Relaxed structures from a DFT study of cyclo[CCHCHCHCHCH] adsorbed on Al-terminated RuAl(100)

They can include metastable forms and reference structures, such as a clean host or a free molecule. Learned potentials proposed many of the starting structures, and made any amorphous part.

A slab (Al48C6H5Ru36), relaxed in rev-vdW-DF2 with the first 48 atoms held:
95
Lattice="10.7907 0 0 -4.1503 9.9606 0 0 0 27.5" pbc="T T F"
Al 0 0 6
Al 4.15 0.83 6
Al 8.3 1.66 6
Al 1.66 2.49 6
Al 5.81 3.32 6
Al -0.83 4.15 6
Al 3.32 4.98 6
Al 7.471 5.81 6
Al 0.83 6.64 6
Al 4.98 7.471 6
Al -1.66 8.3 6
Al 2.49 9.131 6
Ru 2.075 0.415 7.496
Ru 6.225 1.245 7.496
Ru -0.415 2.075 7.496
Ru 3.735 2.905 7.496
Ru 7.886 3.735 7.496
Ru 1.245 4.565 7.496
Ru 5.395 5.395 7.496
Ru -1.245 6.225 7.496
Ru 2.905 7.056 7.496
Ru 7.055 7.886 7.496
Ru 0.415 8.716 7.496
Ru 4.565 9.546 7.496
Al 0 0 8.993
Al 4.15 0.83 8.993
Al 8.3 1.66 8.993
Al 1.66 2.49 8.993
Al 5.81 3.32 8.993
Al -0.83 4.15 8.993
Al 3.32 4.98 8.993
Al 7.471 5.81 8.993
Al 0.83 6.64 8.993
Al 4.98 7.471 8.993
Al -1.66 8.3 8.993
Al 2.49 9.131 8.993
Ru 2.075 0.415 10.489
Ru 6.225 1.245 10.489
Ru -0.415 2.075 10.489
Ru 3.735 2.905 10.489
Ru 7.886 3.735 10.489
Ru 1.245 4.565 10.489
Ru 5.395 5.395 10.489
Ru -1.245 6.225 10.489
Ru 2.905 7.056 10.489
Ru 7.055 7.886 10.489
Ru 0.415 8.716 10.489
Ru 4.565 9.546 10.489
Al 0 -0.001 11.99
Al 4.14 0.827 11.973
Al 8.299 1.66 11.973
Al 1.659 2.486 11.971
Al 5.812 3.32 11.968
Al -0.831 4.143 11.973
Al 3.32 4.981 11.966
Al 7.471 5.819 11.974
Al 0.828 6.641 11.967
Al 4.983 7.475 11.972
Al -1.66 8.301 11.973
Al 2.5 9.134 11.973
Ru 2.05 0.408 13.542
Ru 6.218 1.247 13.529
Ru -0.413 2.054 13.528
Ru 3.735 2.908 13.524
Ru 7.881 3.742 13.532
Ru 1.247 4.566 13.525
Ru 5.394 5.395 13.525
Ru -1.241 6.219 13.532
Ru 2.905 7.053 13.524
Ru 7.053 7.908 13.533
Ru 0.422 8.714 13.528
Ru 4.59 9.553 13.542
Al 4.127 0.825 14.784
Al 8.305 1.661 14.791
Al 1.653 2.485 14.787
Al 5.809 3.32 14.798
Al -0.825 4.123 14.789
Al 3.32 4.98 14.796
Al 7.465 5.837 14.79
Al 0.831 6.641 14.798
Al 4.986 7.476 14.789
Al -1.663 8.301 14.792
Al 2.514 9.136 14.784
Al 0 0.002 15.077
C -0.01 0.051 17.089
H 2.078 0.601 17.31
H 4.539 9.476 17.317
C 1.137 0.387 17.834
C 5.467 9.744 17.838
C 1.131 0.458 19.23
C 5.442 9.809 19.234
H 2.044 0.724 19.768
H 4.517 9.595 19.775
C -0.042 0.189 19.936
H -0.054 0.244 21.026

A slab (Al48C6H5Ru36), relaxed in rev-vdW-DF2 with the first 48 atoms held:
95
Lattice="10.7907 0 0 -4.1503 9.9606 0 0 0 27.5" pbc="T T F"
Al 0 0 6
Al 4.15 0.83 6
Al 8.3 1.66 6
Al 1.66 2.49 6
Al 5.81 3.32 6
Al -0.83 4.15 6
Al 3.32 4.98 6
Al 7.471 5.81 6
Al 0.83 6.64 6
Al 4.98 7.471 6
Al -1.66 8.3 6
Al 2.49 9.131 6
Ru 2.075 0.415 7.496
Ru 6.225 1.245 7.496
Ru -0.415 2.075 7.496
Ru 3.735 2.905 7.496
Ru 7.886 3.735 7.496
Ru 1.245 4.565 7.496
Ru 5.395 5.395 7.496
Ru -1.245 6.225 7.496
Ru 2.905 7.056 7.496
Ru 7.055 7.886 7.496
Ru 0.415 8.716 7.496
Ru 4.565 9.546 7.496
Al 0 0 8.993
Al 4.15 0.83 8.993
Al 8.3 1.66 8.993
Al 1.66 2.49 8.993
Al 5.81 3.32 8.993
Al -0.83 4.15 8.993
Al 3.32 4.98 8.993
Al 7.471 5.81 8.993
Al 0.83 6.64 8.993
Al 4.98 7.471 8.993
Al -1.66 8.3 8.993
Al 2.49 9.131 8.993
Ru 2.075 0.415 10.489
Ru 6.225 1.245 10.489
Ru -0.415 2.075 10.489
Ru 3.735 2.905 10.489
Ru 7.886 3.735 10.489
Ru 1.245 4.565 10.489
Ru 5.395 5.395 10.489
Ru -1.245 6.225 10.489
Ru 2.905 7.056 10.489
Ru 7.055 7.886 10.489
Ru 0.415 8.716 10.489
Ru 4.565 9.546 10.489
Al 4.155 0.835 11.966
Al 8.299 1.657 11.971
Al 1.664 2.498 11.967
Al 5.813 3.32 11.99
Al -0.826 4.156 11.974
Al 3.319 4.984 11.978
Al 7.472 5.81 11.98
Al 0.825 6.636 11.976
Al 4.98 7.465 11.99
Al -1.663 8.292 11.969
Al 2.493 9.133 11.973
Al 6.635 9.954 11.966
Ru 2.075 0.415 13.503
Ru 6.224 1.254 13.532
Ru -0.408 2.072 13.513
Ru 3.746 2.925 13.521
Ru 7.877 3.743 13.527
Ru 1.254 4.567 13.541
Ru 5.397 5.389 13.519
Ru -1.254 6.225 13.544
Ru 2.911 7.049 13.528
Ru 7.049 7.872 13.527
Ru 0.407 8.72 13.519
Ru 4.568 9.536 13.532
Al 4.144 0.848 14.783
Al 8.304 1.662 14.783
Al 1.68 2.49 14.779
Al -0.839 4.144 14.784
Al 0.84 6.647 14.788
Al -1.679 8.302 14.79
Al 2.49 9.128 14.78
Al 6.643 9.95 14.782
Al 3.34 4.993 14.873
Al 7.446 5.812 14.874
Al 4.979 7.467 14.919
Al 5.821 3.277 14.957
C 5.586 4.452 16.521
C 4.259 4.837 17.026
C 6.657 5.317 17.032
C 5.043 7.145 17.127
H 3.546 4.048 17.293
H 7.622 4.865 17.294
C 4.003 6.154 17.356
C 6.386 6.631 17.36
H 4.841 8.155 17.501
H 3.042 6.461 17.777
H 7.153 7.285 17.784

A slab (Al48C6H5Ru36), relaxed in rev-vdW-DF2 with the first 48 atoms held:
95
Lattice="10.7907 0 0 -4.1503 9.9606 0 0 0 27.5" pbc="T T F"
Al 0 0 6
Al 4.15 0.83 6
Al 8.3 1.66 6
Al 1.66 2.49 6
Al 5.81 3.32 6
Al -0.83 4.15 6
Al 3.32 4.98 6
Al 7.471 5.81 6
Al 0.83 6.64 6
Al 4.98 7.471 6
Al -1.66 8.3 6
Al 2.49 9.131 6
Ru 2.075 0.415 7.496
Ru 6.225 1.245 7.496
Ru -0.415 2.075 7.496
Ru 3.735 2.905 7.496
Ru 7.886 3.735 7.496
Ru 1.245 4.565 7.496
Ru 5.395 5.395 7.496
Ru -1.245 6.225 7.496
Ru 2.905 7.056 7.496
Ru 7.055 7.886 7.496
Ru 0.415 8.716 7.496
Ru 4.565 9.546 7.496
Al 0 0 8.993
Al 4.15 0.83 8.993
Al 8.3 1.66 8.993
Al 1.66 2.49 8.993
Al 5.81 3.32 8.993
Al -0.83 4.15 8.993
Al 3.32 4.98 8.993
Al 7.471 5.81 8.993
Al 0.83 6.64 8.993
Al 4.98 7.471 8.993
Al -1.66 8.3 8.993
Al 2.49 9.131 8.993
Ru 2.075 0.415 10.489
Ru 6.225 1.245 10.489
Ru -0.415 2.075 10.489
Ru 3.735 2.905 10.489
Ru 7.886 3.735 10.489
Ru 1.245 4.565 10.489
Ru 5.395 5.395 10.489
Ru -1.245 6.225 10.489
Ru 2.905 7.056 10.489
Ru 7.055 7.886 10.489
Ru 0.415 8.716 10.489
Ru 4.565 9.546 10.489
Al 0.003 -0.001 11.99
Al 4.155 0.835 11.974
Al 8.299 1.664 11.978
Al 1.661 2.49 11.98
Al 5.806 3.315 11.975
Al -0.83 4.145 11.991
Al 3.317 4.972 11.969
Al 7.473 5.812 11.972
Al 0.824 6.633 11.966
Al 4.985 7.476 11.966
Al -1.661 8.297 11.971
Al 2.494 9.138 11.967
Ru 2.068 0.422 13.525
Ru 6.234 1.247 13.541
Ru -0.413 2.067 13.519
Ru 3.727 2.904 13.544
Ru 7.891 3.728 13.528
Ru 1.238 4.551 13.528
Ru 5.388 5.399 13.518
Ru -1.242 6.215 13.532
Ru 2.906 7.054 13.503
Ru 7.054 7.893 13.531
Ru 0.423 8.712 13.513
Ru 4.577 9.565 13.521
Al 4.142 0.823 14.784
Al 5.82 3.326 14.789
Al 3.301 4.981 14.79
Al 7.47 5.807 14.78
Al 0.833 6.629 14.782
Al 4.975 7.488 14.783
Al -1.656 8.302 14.782
Al 2.51 9.129 14.779
Al 8.321 1.672 14.873
Al 1.636 2.49 14.873
Al -0.833 4.145 14.92
Al 6.655 9.915 14.954
C -0.219 1.129 16.517
C 9.244 1.506 17.024
C 0.848 1.999 17.028
C -0.775 3.818 17.129
H 8.534 0.713 17.288
H 1.817 1.555 17.291
C 8.981 2.82 17.356
C 0.569 3.311 17.36
H -0.984 4.826 17.505
H 8.018 3.121 17.779
H 1.334 3.969 17.782

A slab (Al48C6H5Ru36), relaxed in rev-vdW-DF2 with the first 48 atoms held:
95
Lattice="10.7907 0 0 -4.1503 9.9606 0 0 0 27.5" pbc="T T F"
Al 0 0 6
Al 4.15 0.83 6
Al 8.3 1.66 6
Al 1.66 2.49 6
Al 5.81 3.32 6
Al -0.83 4.15 6
Al 3.32 4.98 6
Al 7.471 5.81 6
Al 0.83 6.64 6
Al 4.98 7.471 6
Al -1.66 8.3 6
Al 2.49 9.131 6
Ru 2.075 0.415 7.496
Ru 6.225 1.245 7.496
Ru -0.415 2.075 7.496
Ru 3.735 2.905 7.496
Ru 7.886 3.735 7.496
Ru 1.245 4.565 7.496
Ru 5.395 5.395 7.496
Ru -1.245 6.225 7.496
Ru 2.905 7.056 7.496
Ru 7.055 7.886 7.496
Ru 0.415 8.716 7.496
Ru 4.565 9.546 7.496
Al 0 0 8.993
Al 4.15 0.83 8.993
Al 8.3 1.66 8.993
Al 1.66 2.49 8.993
Al 5.81 3.32 8.993
Al -0.83 4.15 8.993
Al 3.32 4.98 8.993
Al 7.471 5.81 8.993
Al 0.83 6.64 8.993
Al 4.98 7.471 8.993
Al -1.66 8.3 8.993
Al 2.49 9.131 8.993
Ru 2.075 0.415 10.489
Ru 6.225 1.245 10.489
Ru -0.415 2.075 10.489
Ru 3.735 2.905 10.489
Ru 7.886 3.735 10.489
Ru 1.245 4.565 10.489
Ru 5.395 5.395 10.489
Ru -1.245 6.225 10.489
Ru 2.905 7.056 10.489
Ru 7.055 7.886 10.489
Ru 0.415 8.716 10.489
Ru 4.565 9.546 10.489
Al 0.006 0.008 11.974
Al 4.152 0.809 11.983
Al 8.318 1.669 11.975
Al 1.638 2.483 11.984
Al 5.836 3.326 11.971
Al -0.843 4.145 11.979
Al 3.315 5.008 11.98
Al 7.463 5.801 11.977
Al 0.829 6.647 11.976
Al 4.978 7.46 11.973
Al -1.655 8.309 11.974
Al 2.489 9.117 11.968
Ru 3.736 2.918 13.427
Ru 2.097 0.454 13.54
Ru 6.225 1.242 13.491
Ru 1.255 4.546 13.51
Ru -1.255 6.229 13.532
Ru 2.907 7.05 13.535
Ru 7.055 7.883 13.516
Ru 0.414 8.73 13.546
Ru 4.572 9.541 13.521
Ru -0.396 2.08 13.552
Ru 7.872 3.731 13.557
Ru 5.37 5.361 13.552
Al 0.026 0.004 14.787
Al 8.297 1.654 14.78
Al -0.812 4.152 14.794
Al 7.441 5.804 14.802
Al 0.834 6.629 14.772
Al 4.98 7.452 14.791
Al -1.665 8.331 14.787
Al 2.491 9.136 14.789
Al 4.166 0.838 14.942
Al 5.767 3.28 14.863
Al 1.686 2.5 15.009
Al 3.291 4.995 14.952
C 4.098 2.146 16.477
C 2.744 2.802 16.747
C 2.944 4.306 16.964
H 6.174 2.145 17.067
C 5.225 2.703 17.103
H 2.016 4.867 17.153
H 2.317 2.302 17.648
C 4.06 4.707 17.773
C 5.179 3.908 17.882
H 4.054 5.697 18.244
H 6.051 4.225 18.457

A slab (Al48C6H5Ru36), relaxed in rev-vdW-DF2 with the first 48 atoms held:
95
Lattice="10.7907 0 0 -4.1503 9.9606 0 0 0 27.5" pbc="T T F"
Al 0 0 6
Al 4.15 0.83 6
Al 8.3 1.66 6
Al 1.66 2.49 6
Al 5.81 3.32 6
Al -0.83 4.15 6
Al 3.32 4.98 6
Al 7.471 5.81 6
Al 0.83 6.64 6
Al 4.98 7.471 6
Al -1.66 8.3 6
Al 2.49 9.131 6
Ru 2.075 0.415 7.496
Ru 6.225 1.245 7.496
Ru -0.415 2.075 7.496
Ru 3.735 2.905 7.496
Ru 7.886 3.735 7.496
Ru 1.245 4.565 7.496
Ru 5.395 5.395 7.496
Ru -1.245 6.225 7.496
Ru 2.905 7.056 7.496
Ru 7.055 7.886 7.496
Ru 0.415 8.716 7.496
Ru 4.565 9.546 7.496
Al 0 0 8.993
Al 4.15 0.83 8.993
Al 8.3 1.66 8.993
Al 1.66 2.49 8.993
Al 5.81 3.32 8.993
Al -0.83 4.15 8.993
Al 3.32 4.98 8.993
Al 7.471 5.81 8.993
Al 0.83 6.64 8.993
Al 4.98 7.471 8.993
Al -1.66 8.3 8.993
Al 2.49 9.131 8.993
Ru 2.075 0.415 10.489
Ru 6.225 1.245 10.489
Ru -0.415 2.075 10.489
Ru 3.735 2.905 10.489
Ru 7.886 3.735 10.489
Ru 1.245 4.565 10.489
Ru 5.395 5.395 10.489
Ru -1.245 6.225 10.489
Ru 2.905 7.056 10.489
Ru 7.055 7.886 10.489
Ru 0.415 8.716 10.489
Ru 4.565 9.546 10.489
Al 4.152 0.83 11.967
Al 8.3 1.652 11.973
Al 1.66 2.49 11.966
Al 5.811 3.329 11.973
Al -0.831 4.151 11.967
Al 3.322 4.985 11.972
Al 7.471 5.81 11.973
Al 0.84 6.644 11.973
Al 4.98 7.471 11.99
Al -1.67 8.297 11.973
Al 2.489 9.13 11.973
Al 6.638 9.956 11.972
Ru 2.075 0.417 13.524
Ru 6.221 1.252 13.532
Ru -0.413 2.076 13.525
Ru 3.734 2.905 13.525
Ru 7.889 3.728 13.532
Ru 1.246 4.563 13.524
Ru 5.393 5.417 13.53
Ru -1.238 6.224 13.528
Ru 2.93 7.063 13.542
Ru 7.03 7.878 13.542
Ru 0.407 8.717 13.528
Ru 4.567 9.524 13.53
Al 4.149 0.83 14.797
Al 8.306 1.633 14.789
Al 1.66 2.49 14.796
Al 5.805 3.347 14.789
Al -0.828 4.15 14.797
Al 3.327 4.986 14.788
Al 7.467 5.809 14.791
Al 0.853 6.646 14.784
Al -1.683 8.296 14.784
Al 2.493 9.132 14.791
Al 6.634 9.955 14.788
Al 4.98 7.471 15.077
C 4.98 7.471 17.09
H 2.873 6.999 17.314
H 7.087 7.944 17.314
C 3.815 7.208 17.838
C 6.145 7.732 17.838
C 3.806 7.203 19.235
C 6.155 7.731 19.235
H 2.879 6.994 19.775
H 7.082 7.938 19.776
C 4.981 7.465 19.941
H 4.981 7.463 21.032
